Relaxed structures from a DFT study of gaseous Al(dmae); name: (2-dimethylaminoethoxo)aluminium

They can include metastable forms and fragments. An ion may have rearranged or come apart. Learned potentials proposed many of the starting structures.

The neutral form of Al(dmae) (1 Al, 4 C, 10 H, 1 N and 1 O atoms, singlet), relaxed in ωB97X-D3(BJ):
17
pbc="F F F"
Al -0.747 2.04 0.896
O -1.503 1.706 -0.655
C -1.216 0.587 -1.442
C 0.155 0.03 -1.051
N 0.283 0.057 0.415
C -0.54 -0.968 1.063
C 1.673 -0.025 0.86
H -1.201 0.849 -2.516
H -1.999 -0.189 -1.323
H 0.326 -0.987 -1.453
H 0.937 0.693 -1.454
H -0.209 -1.986 0.789
H -0.472 -0.852 2.155
H -1.592 -0.846 0.771
H 2.138 -0.989 0.578
H 2.253 0.795 0.413
H 1.713 0.084 1.954

The cation of Al(dmae) (1 Al, 4 C, 10 H, 1 N and 1 O atoms, charge +1, doublet), relaxed in ωB97X-D3(BJ):
17
pbc="F F F"
Al -0.655 1.829 0.782
O -1.512 1.759 -0.675
C -1.222 0.611 -1.469
C 0.138 0.042 -1.05
N 0.263 0.099 0.447
C -0.554 -0.967 1.093
C 1.681 -0.006 0.88
H -1.185 0.895 -2.531
H -2.03 -0.131 -1.351
H 0.293 -0.992 -1.396
H 0.944 0.671 -1.459
H -0.178 -1.957 0.792
H -0.482 -0.875 2.186
H -1.606 -0.878 0.786
H 2.1 -0.971 0.555
H 2.268 0.809 0.434
H 1.737 0.061 1.975
